Relaxed surfaces of Ba3Sc2O6 (I4/mmm)

Miller indices refer to the conventional cell with roughly a = 4.1 Å, c = 21.1 Å. A slab's termination, or an adsorbate's site, needn't be the most stable one. Unless it was free, the lattice is the bulk crystal's, which may come from another functional.

A (001) slab (3 Ba, 6 O and 2 Sc atoms), relaxed in r2SCAN:
11
Lattice="4.1494 0 0 0 4.1494 0 0 0 24.118" pbc="T T F"
O 0 0 7.936
Ba 2.075 2.075 8.184
Sc 0 0 9.857
O 2.075 0 10.221
O 0 2.075 10.221
Ba 2.075 2.075 12.059
O 2.075 0 13.897
O 0 2.075 13.897
Sc 0 0 14.261
Ba 2.075 2.075 15.934
O 0 0 16.182
